Relaxed surfaces of TaMnP (Pnma)

Miller indices refer to the conventional cell with roughly a = 6.2 Å, b = 3.5 Å, c = 7.4 Å. A slab's termination, or an adsorbate's site, needn't be the most stable one. Unless it was free, the lattice is the bulk crystal's, which may come from another functional.

A (112) slab (20 Mn, 20 P and 20 Ta atoms, net moment 2.1 μB), relaxed in r2SCAN:
60
Lattice="7.1032 0 0 -3.676 9.546 0 0 0 25.5254" pbc="T T F"
P -1.107 4.054 7.404
P 1.746 1.759 7.513
Mn 0.32 5.861 7.477
Mn -2.418 9.026 7.929
Mn 3.791 0.602 8.036
Ta 3.681 3.363 7.999
Ta 2.133 8.085 8.197
Ta 6.374 1.588 8.31
P -0.389 7.896 8.285
P 2.427 5.58 8.383
Ta -2.251 6.162 8.462
Mn 1.032 3.706 8.665
Mn -1.268 4.02 9.806
P 4.457 2.093 9.912
P 3.481 9.357 9.944
Ta 1.98 1.538 10.141
Ta 0.493 6.183 10.232
Mn 3.105 7.088 10.397
Mn -1.589 8.25 10.415
Ta 0.975 9.141 10.541
Ta 3.168 4.305 10.652
Mn -0.638 1.797 11.041
P 0.716 3.703 10.995
P -1.975 5.995 10.955
P 2.724 0.183 12.196
Mn 4.074 2.071 12.153
P 1.756 7.419 12.262
Ta -3.421 9.146 12.491
Ta -1.237 4.239 12.649
Mn 1.381 5.184 12.711
Mn 3.76 6.297 12.815
Ta -0.725 7.242 12.877
Ta 1.459 2.335 13.035
P 6.093 1.752 13.33
P 3.385 4.062 13.264
Mn 1.067 9.41 13.372
Mn 2.352 0.138 14.484
P -2.678 7.778 14.53
P 0.013 5.486 14.571
Ta 1.973 7.176 14.873
Ta 4.166 2.34 14.984
Mn -0.374 3.231 15.11
Mn 2.036 4.393 15.129
Ta 4.648 5.298 15.294
Ta 6.837 0.397 15.385
P 1.66 2.124 15.581
P 0.684 9.388 15.613
Mn -0.694 7.461 15.72
Mn -2.994 7.775 16.86
Ta 0.289 5.319 17.064
P 2.714 5.901 17.143
Ta 2.442 0.347 17.215
P 5.53 3.585 17.24
Ta 3.008 3.396 17.328
Mn 5.026 1.333 17.489
Ta 1.46 8.118 17.527
Mn 0.456 2.455 17.597
P -0.033 0.176 18.012
Mn 4.82 5.62 18.049
P -0.855 7.427 18.122

A (210) slab (20 Mn, 20 P and 20 Ta atoms), relaxed in r2SCAN:
60
Lattice="7.3609 0 0 0 9.3258 0 0 0 25.4789" pbc="T T F"
P 2.727 2.463 7.38
P 0.954 7.126 7.38
Ta 1.312 4.652 7.907
Ta 2.369 9.315 7.908
Mn 0.455 2.035 8.042
Mn 3.227 6.698 8.041
Mn 4.121 4.25 8.083
Mn 6.921 8.913 8.084
P 6.359 3.743 8.505
P 4.682 8.406 8.504
Ta 4.911 1.605 8.621
Ta 6.131 6.268 8.621
P 0.931 0.469 9.815
P 2.749 5.132 9.815
Ta 2.454 2.578 10.004
Ta 1.227 7.24 10.004
Mn 0.434 4.562 10.345
Mn 3.246 9.225 10.344
Mn 6.888 2.152 10.49
Mn 4.153 6.815 10.49
Ta 4.934 4.139 10.836
Ta 6.107 8.802 10.836
P 4.644 1.61 11.094
P 6.397 6.273 11.094
P 0.969 3.05 12.085
P 2.712 7.713 12.085
Ta 1.236 0.515 12.335
Ta 2.445 5.178 12.334
Mn 3.228 2.537 12.676
Mn 0.453 7.2 12.676
Mn 4.133 0.073 12.803
Mn 6.908 4.736 12.803
Ta 6.125 2.095 13.144
Ta 4.916 6.758 13.145
P 4.649 4.224 13.394
P 6.392 8.887 13.394
P 2.717 1.001 14.385
P 0.964 5.664 14.385
Ta 1.253 3.134 14.643
Ta 2.427 7.797 14.643
Mn 0.473 0.458 14.988
Mn 3.208 5.121 14.989
Mn 4.115 2.711 15.135
Mn 6.927 7.374 15.134
Ta 4.907 0.033 15.475
Ta 6.134 4.696 15.475
P 6.43 2.141 15.664
P 4.612 6.804 15.664
Ta 2.45 1.006 16.858
Ta 1.23 5.669 16.858
P 2.678 3.53 16.974
P 1.001 8.194 16.974
Mn 6.906 0.576 17.437
Mn 0.44 3.024 17.395
Mn 4.134 5.238 17.438
Mn 3.24 7.686 17.395
Ta 4.992 2.621 17.571
Ta 6.049 7.284 17.572
P 4.634 0.148 18.099
P 6.407 4.811 18.099

A (101) slab (12 Mn, 12 P and 12 Ta atoms, net moment 4.6 μB), relaxed in r2SCAN:
36
Lattice="3.4888 0 0 0 9.6159 0 0 0 27.8461" pbc="T T F"
P 0.872 7.327 7.238
Ta 2.617 9.151 7.719
Mn 2.617 2.683 7.987
Ta 0.872 4.928 7.954
P 0.872 1.13 8.628
Mn 2.617 6.758 8.829
Mn 0.872 8.498 9.572
P 2.617 4.478 9.655
Mn 0.872 2.995 10.105
Ta 2.617 0.797 10.588
Ta 0.872 5.884 10.925
P 2.617 7.8 10.94
P 0.872 1.808 12.18
Ta 2.617 3.742 12.17
Ta 0.872 8.82 12.51
Mn 2.617 6.591 12.982
P 0.872 5.12 13.446
Mn 2.617 1.094 13.557
Mn 0.872 2.887 14.289
P 2.617 8.477 14.401
Mn 0.872 7.006 14.864
Ta 2.617 4.778 15.336
Ta 0.872 0.239 15.676
P 2.617 2.173 15.666
P 0.872 5.797 16.906
Ta 2.617 7.713 16.921
Ta 0.872 3.184 17.258
Mn 2.617 0.986 17.741
P 0.872 9.12 18.191
Mn 2.617 5.099 18.274
Mn 0.872 6.839 19.017
P 2.617 2.852 19.218
Mn 0.872 1.298 19.859
Ta 2.617 8.669 19.892
Ta 0.872 4.446 20.127
P 2.617 6.271 20.608

A (013) slab (24 Mn, 24 P and 24 Ta atoms), relaxed in r2SCAN:
72
Lattice="6.1873 0 0 0 12.7958 0 0 0 25.9422" pbc="T T F"
P 1.517 0.873 7.591
P 1.576 7.271 7.591
Mn 0.908 3.141 7.812
Ta 2.851 5.082 7.76
Mn 2.185 9.539 7.812
Ta 0.242 11.48 7.76
Mn 5.278 1.161 7.979
Mn 4.003 7.558 7.98
P 4.764 3.49 8.058
P 4.517 9.888 8.058
Ta 5.992 5.679 8.518
Ta 3.289 12.077 8.518
Ta 2.925 2.171 9.39
Ta 0.168 8.569 9.39
P 1.615 4.416 9.744
P 1.479 10.814 9.744
Mn 0.868 0.303 9.855
Mn 2.226 6.7 9.855
Mn 3.949 4.716 10.116
Mn 5.332 11.114 10.116
P 4.741 0.571 10.244
P 4.54 6.969 10.245
Ta 5.946 2.861 10.42
Ta 3.335 9.259 10.42
Ta 0.194 5.699 11.492
Ta 2.899 12.097 11.492
P 1.653 1.58 11.643
P 1.44 7.978 11.643
Mn 2.225 3.815 11.85
Mn 0.869 10.213 11.85
Mn 3.953 1.873 12.096
Mn 5.328 8.271 12.096
P 4.527 4.127 12.265
P 4.754 10.525 12.265
Ta 5.985 0.013 12.47
Ta 3.296 6.411 12.47
Ta 0.202 2.841 13.472
Ta 2.892 9.239 13.472
P 1.434 5.125 13.677
P 1.66 11.523 13.677
Mn 2.235 0.981 13.846
Mn 0.859 7.379 13.846
Mn 5.319 5.437 14.092
Mn 3.962 11.835 14.092
P 4.534 1.274 14.299
P 4.747 7.672 14.299
Ta 3.288 3.553 14.45
Ta 5.993 9.951 14.45
Ta 2.852 6.391 15.523
Ta 0.242 12.788 15.523
P 1.446 2.283 15.698
P 1.648 8.68 15.698
Mn 0.856 4.536 15.827
Mn 2.238 10.934 15.827
Mn 5.32 2.551 16.087
Mn 3.961 8.949 16.087
P 4.709 4.836 16.198
P 4.572 11.233 16.198
Ta 3.262 0.683 16.552
Ta 6.019 7.08 16.552
Ta 2.899 3.573 17.424
Ta 0.195 9.971 17.424
P 1.67 5.762 17.884
P 1.424 12.159 17.884
Mn 0.909 1.693 17.963
Mn 2.185 8.091 17.963
Mn 4.002 6.11 18.131
Mn 5.279 12.508 18.131
Ta 5.945 4.17 18.182
Ta 3.336 10.568 18.182
P 4.67 1.981 18.352
P 4.611 8.379 18.352
